Relaxed crystal structures

Nb5P3N (P63/mcm), relaxed in r2SCAN:
{"group": "P6_3/mcm", "cell": {"a": 7.253, "c": 5.566}, "sites": [["Nb", "4d", "1/3", "2/3", 0], ["Nb", "6g", 0.2367, 0, 0.25], ["P", "6g", 0.5991, 0, 0.25], ["N", "2b", 0, 0, 0]]}

Nb3CN2 (P63/mcm), relaxed in r2SCAN:
{"group": "P6_3/mcm", "cell": {"a": 5.221, "c": 5.492}, "sites": [["Nb", "6g", 0.3321, 0, 0.25], ["N", "4d", "1/3", "2/3", 0], ["C", "2b", 0, 0, 0]]}

Nb2WC3 (P63/mcm), relaxed in r2SCAN:
{"group": "P6_3/mcm", "cell": {"a": 5.289, "c": 5.633}, "sites": [["Nb", "4d", "1/3", "2/3", 0], ["W", "2b", 0, 0, 0], ["C", "6g", 0.3228, 0, 0.25]]}

NbC (P63/mmc), relaxed in r2SCAN:
{"group": "P6_3/mmc", "cell": {"a": 3.151, "c": 5.52}, "sites": [["Nb", "2a", 0, 0, 0], ["C", "2c", "1/3", "2/3", 0.25]]}

Nb3C2N (P63/mcm), relaxed in r2SCAN:
{"group": "P6_3/mcm", "cell": {"a": 5.312, "c": 5.405}, "sites": [["Nb", "6g", 0.3348, 0, 0.25], ["C", "4d", "1/3", "2/3", 0], ["N", "2b", 0, 0, 0]]}
